Relaxed structures: Fm-3m ScN(100) on P63/mmc CuScO2(10-10)

7 cells of ScN(100) on 2 of CuScO2(10-10), with [011] along [1-210]; the film is strained by +2.1% and +0.9% in the plane and −0.4% along its normal. The learned potential PET-MAD placed the film on the substrate, for up to three pairs of terminations. DFT then relaxed up to 6 Å on each side of the interface, with the rest of the substrate held and the rest of the film rigid, and the same atoms of each slab alone.

The interface (28 Cu, 70 N, 56 O and 98 Sc atoms), relaxed in r2SCAN+rVV10:
252
Lattice="3.2121 0 0 0 22.7561 0 0 0 53.76" pbc="T T F"
O 1.606 1.024 6.891
Cu 1.605 2.839 6.931
O 1.598 4.655 6.899
O 1.606 12.402 6.891
Cu 1.605 14.217 6.931
O 1.598 16.033 6.899
Sc 3.211 0.205 7.764
Sc 3.204 5.48 7.766
Sc 3.211 11.583 7.764
Sc 3.204 16.858 7.766
O 1.606 6.707 8.62
O 1.609 10.358 8.622
O 1.606 18.085 8.62
O 1.609 21.736 8.622
Cu 1.608 8.532 8.762
Cu 1.608 19.91 8.762
O 0.001 1.018 9.626
Cu 3.212 2.844 9.63
O 3.21 4.671 9.629
O 0.001 12.397 9.626
Cu 3.212 14.222 9.63
O 3.21 16.049 9.629
Sc 1.604 5.744 10.5
Sc 1.607 11.324 10.499
Sc 1.604 17.122 10.5
Sc 1.607 22.702 10.499
O 3.211 6.718 11.435
Cu 0 8.534 11.405
O 0.001 10.351 11.435
O 3.211 18.096 11.435
Cu 0 19.912 11.405
O 0.001 21.729 11.435
O 1.606 1.02 12.337
Cu 1.606 2.845 12.337
O 1.606 4.669 12.337
O 1.606 12.398 12.337
Cu 1.606 14.223 12.337
O 1.606 16.047 12.337
Sc 0 0 13.264
Sc 0 5.689 13.264
Sc 0 11.378 13.264
Sc 0 17.067 13.264
O 1.606 6.709 14.192
Cu 1.606 8.534 14.192
O 1.606 10.358 14.192
O 1.606 18.087 14.192
Cu 1.606 19.912 14.192
O 1.606 21.736 14.192
O 0 1.02 15.119
Cu 0 2.845 15.119
O 0 4.669 15.119
O 0 12.398 15.119
Cu 0 14.223 15.119
O 0 16.047 15.119
Sc 1.606 0 16.046
Sc 1.606 5.689 16.046
Sc 1.606 11.378 16.046
Sc 1.606 17.067 16.046
O 0 6.709 16.973
Cu 0 8.534 16.973
O 0 10.358 16.973
O 0 18.087 16.973
Cu 0 19.912 16.973
O 0 21.736 16.973
O 1.606 1.02 17.901
Cu 1.606 2.845 17.901
O 1.606 4.669 17.901
O 1.606 12.398 17.901
Cu 1.606 14.223 17.901
O 1.606 16.047 17.901
Sc 0 0 18.828
Sc 0 5.689 18.828
Sc 0 11.378 18.828
Sc 0 17.067 18.828
O 1.606 6.709 19.755
Cu 1.606 8.534 19.755
O 1.606 10.358 19.755
O 1.606 18.087 19.755
Cu 1.606 19.912 19.755
O 1.606 21.736 19.755
O 0 1.024 20.634
Cu 0 2.844 20.629
O 0 4.663 20.633
O 0 12.413 20.696
Cu 0 14.222 20.675
O 0 16.031 20.695
Sc 1.606 5.732 21.565
Sc 1.606 11.421 21.649
Sc 1.606 17.022 21.648
Sc 1.606 22.711 21.566
Cu 0 8.504 22.385
O 0 10.358 22.446
O 0 18.084 22.446
Cu 0 19.938 22.386
O 0 6.67 22.497
O 0 21.772 22.496
Cu 1.606 2.842 23.077
O 1.606 1.115 23.27
O 1.606 4.571 23.267
O 1.606 12.359 23.743
Cu 1.606 14.22 23.679
O 1.606 16.081 23.741
Cu 1.606 8.129 24.345
Cu 1.606 20.309 24.346
Sc 0 0.382 24.39
Sc 0 5.303 24.387
Sc 0 11.086 24.459
Sc 0 17.352 24.459
O 1.606 9.882 24.818
O 1.606 18.556 24.819
O 1.606 6.397 24.929
O 1.606 22.041 24.929
N 0 1.186 26.662
N 0 4.496 26.663
Sc 1.606 2.841 26.808
N 0 11.121 26.839
N 0 17.316 26.839
Sc 1.606 6.263 26.939
Sc 1.606 9.402 26.866
Sc 1.606 19.034 26.866
Sc 1.606 22.172 26.939
N 0 7.831 27.05
Sc 1.606 12.678 26.98
N 0 14.219 26.986
Sc 1.606 15.758 26.98
N 0 20.606 27.05
N 1.606 2.84 28.965
Sc 0 1.189 29.051
Sc 0 4.491 29.051
N 1.606 6.077 29.119
Sc 0 7.785 29.133
N 1.606 9.412 29.142
Sc 0 10.985 29.11
N 1.606 12.609 29.125
N 1.606 15.828 29.125
Sc 0 17.451 29.11
N 1.606 19.024 29.142
Sc 0 20.651 29.133
N 1.606 22.36 29.119
Sc 0 14.218 29.165
N 0 1.234 31.29
Sc 1.606 2.84 31.307
N 0 4.446 31.29
Sc 1.606 6.096 31.321
Sc 1.606 9.359 31.345
N 0 10.985 31.348
N 0 17.452 31.348
Sc 1.606 19.077 31.345
Sc 1.606 22.34 31.321
N 0 7.72 31.356
Sc 1.606 12.589 31.354
N 0 14.218 31.358
Sc 1.606 15.847 31.354
N 0 20.716 31.356
Sc 0 1.215 33.559
N 1.606 2.84 33.559
Sc 0 4.465 33.559
N 1.606 6.091 33.559
Sc 0 7.716 33.559
N 1.606 9.342 33.559
Sc 0 10.967 33.559
N 1.606 12.593 33.559
Sc 0 14.218 33.559
N 1.606 15.844 33.559
Sc 0 17.469 33.559
N 1.606 19.094 33.559
Sc 0 20.72 33.559
N 1.606 22.345 33.559
N 0 1.215 35.801
Sc 1.606 2.84 35.801
N 0 4.465 35.801
Sc 1.606 6.091 35.801
N 0 7.716 35.801
Sc 1.606 9.342 35.801
N 0 10.967 35.801
Sc 1.606 12.593 35.801
N 0 14.218 35.801
Sc 1.606 15.844 35.801
N 0 17.469 35.801
Sc 1.606 19.094 35.801
N 0 20.72 35.801
Sc 1.606 22.345 35.801
Sc 0 1.215 38.044
N 1.606 2.84 38.044
Sc 0 4.465 38.044
N 1.606 6.091 38.044
Sc 0 7.716 38.044
N 1.606 9.342 38.044
Sc 0 10.967 38.044
N 1.606 12.593 38.044
Sc 0 14.218 38.044
N 1.606 15.844 38.044
Sc 0 17.469 38.044
N 1.606 19.094 38.044
Sc 0 20.72 38.044
N 1.606 22.345 38.044
N 0 1.215 40.287
Sc 1.606 2.84 40.287
N 0 4.465 40.287
Sc 1.606 6.091 40.287
N 0 7.716 40.287
Sc 1.606 9.342 40.287
N 0 10.967 40.287
Sc 1.606 12.593 40.287
N 0 14.218 40.287
Sc 1.606 15.844 40.287
N 0 17.469 40.287
Sc 1.606 19.094 40.287
N 0 20.72 40.287
Sc 1.606 22.345 40.287
Sc 0 1.215 42.53
N 1.606 2.84 42.53
Sc 0 4.465 42.53
N 1.606 6.091 42.53
Sc 0 7.716 42.53
N 1.606 9.342 42.53
Sc 0 10.967 42.53
N 1.606 12.593 42.53
Sc 0 14.218 42.53
N 1.606 15.844 42.53
Sc 0 17.469 42.53
N 1.606 19.094 42.53
Sc 0 20.72 42.53
N 1.606 22.345 42.53
Sc 1.608 2.84 44.738
Sc 1.608 6.091 44.738
Sc 1.608 9.342 44.738
Sc 1.608 12.593 44.738
Sc 1.608 15.844 44.738
Sc 1.608 19.094 44.738
Sc 1.608 22.345 44.738
N 3.211 1.213 44.754
N 3.211 4.464 44.754
N 3.211 7.715 44.754
N 3.211 10.966 44.754
N 3.211 14.217 44.754
N 3.211 17.468 44.754
N 3.211 20.719 44.754
Sc 0 1.213 46.892
N 1.606 2.838 46.921
Sc 0 4.464 46.892
N 1.606 6.089 46.921
Sc 0 7.715 46.892
N 1.606 9.34 46.921
Sc 0 10.966 46.892
N 1.606 12.591 46.921
Sc 0 14.217 46.892
N 1.606 15.842 46.921
Sc 0 17.468 46.892
N 1.606 19.093 46.921
Sc 0 20.718 46.892
N 1.606 22.343 46.921

The strained slab of Fm-3m ScN(100) alone (70 N and 70 Sc atoms), relaxed in r2SCAN+rVV10:
140
Lattice="3.2121 0 0 0 22.7561 0 0 0 33.6" pbc="T T F"
N 3.212 1.214 6.8
Sc 1.606 2.84 6.809
N 3.212 4.465 6.8
Sc 1.606 6.09 6.809
N 3.212 7.716 6.8
Sc 1.606 9.341 6.809
N 3.212 10.967 6.8
Sc 1.606 12.592 6.809
N 3.212 14.218 6.8
Sc 1.606 15.843 6.809
N 3.212 17.469 6.8
Sc 1.606 19.094 6.809
N 3.212 20.72 6.8
Sc 1.606 22.345 6.809
Sc 3.212 1.214 8.968
N 1.606 2.84 8.961
Sc 3.212 4.465 8.968
N 1.606 6.091 8.961
Sc 3.212 7.716 8.968
N 1.606 9.341 8.961
Sc 3.212 10.967 8.968
N 1.606 12.592 8.961
Sc 3.212 14.217 8.968
N 1.606 15.843 8.961
Sc 3.212 17.468 8.968
N 1.606 19.094 8.961
Sc 3.212 20.719 8.968
N 1.606 22.345 8.961
N 3.212 1.214 11.197
Sc 1.606 2.839 11.197
N 3.212 4.465 11.197
Sc 1.606 6.09 11.197
N 3.212 7.716 11.197
Sc 1.606 9.341 11.197
N 3.212 10.967 11.197
Sc 1.606 12.592 11.197
N 3.212 14.218 11.197
Sc 1.606 15.843 11.197
N 3.212 17.469 11.197
Sc 1.606 19.094 11.197
N 3.212 20.72 11.197
Sc 1.606 22.345 11.197
Sc 3.212 1.214 13.417
N 1.606 2.84 13.417
Sc 3.212 4.465 13.417
N 1.606 6.09 13.417
Sc 3.212 7.716 13.417
N 1.606 9.341 13.417
Sc 3.212 10.967 13.417
N 1.606 12.592 13.417
Sc 3.212 14.218 13.417
N 1.606 15.843 13.417
Sc 3.212 17.469 13.417
N 1.606 19.094 13.417
Sc 3.212 20.72 13.417
N 1.606 22.345 13.417
N 3.212 1.214 15.659
Sc 1.606 2.84 15.659
N 3.212 4.465 15.659
Sc 1.606 6.09 15.659
N 3.212 7.716 15.659
Sc 1.606 9.341 15.659
N 3.212 10.967 15.659
Sc 1.606 12.592 15.659
N 3.212 14.218 15.659
Sc 1.606 15.843 15.659
N 3.212 17.469 15.659
Sc 1.606 19.094 15.659
N 3.212 20.72 15.659
Sc 1.606 22.345 15.659
Sc 3.212 1.214 17.902
N 1.606 2.84 17.902
Sc 3.212 4.465 17.902
N 1.606 6.09 17.902
Sc 3.212 7.716 17.902
N 1.606 9.341 17.902
Sc 3.212 10.967 17.902
N 1.606 12.592 17.902
Sc 3.212 14.218 17.902
N 1.606 15.843 17.902
Sc 3.212 17.469 17.902
N 1.606 19.094 17.902
Sc 3.212 20.72 17.902
N 1.606 22.345 17.902
N 3.212 1.214 20.145
Sc 1.606 2.84 20.145
N 3.212 4.465 20.145
Sc 1.606 6.09 20.145
N 3.212 7.716 20.145
Sc 1.606 9.341 20.145
N 3.212 10.967 20.145
Sc 1.606 12.592 20.145
N 3.212 14.218 20.145
Sc 1.606 15.843 20.145
N 3.212 17.469 20.145
Sc 1.606 19.094 20.145
N 3.212 20.72 20.145
Sc 1.606 22.345 20.145
Sc 3.212 1.214 22.388
N 1.606 2.84 22.388
Sc 3.212 4.465 22.388
N 1.606 6.09 22.388
Sc 3.212 7.716 22.388
N 1.606 9.341 22.388
Sc 3.212 10.967 22.388
N 1.606 12.592 22.388
Sc 3.212 14.218 22.388
N 1.606 15.843 22.388
Sc 3.212 17.469 22.388
N 1.606 19.094 22.388
Sc 3.212 20.72 22.388
N 1.606 22.345 22.388
N 3.21 1.213 24.613
Sc 1.608 2.84 24.597
N 3.21 4.464 24.613
Sc 1.608 6.09 24.597
N 3.21 7.715 24.613
Sc 1.608 9.341 24.597
N 3.21 10.966 24.613
Sc 1.608 12.592 24.597
N 3.21 14.216 24.613
Sc 1.608 15.843 24.597
N 3.21 17.467 24.613
Sc 1.608 19.094 24.597
N 3.21 20.718 24.613
Sc 1.608 22.345 24.597
Sc 3.212 1.213 26.75
N 1.605 2.838 26.779
Sc 3.212 4.464 26.75
N 1.605 6.089 26.779
Sc 3.212 7.715 26.75
N 1.605 9.34 26.779
Sc 3.212 10.966 26.75
N 1.605 12.591 26.779
Sc 3.212 14.216 26.75
N 1.605 15.841 26.779
Sc 3.212 17.467 26.75
N 1.605 19.092 26.779
Sc 3.212 20.718 26.75
N 1.605 22.343 26.779
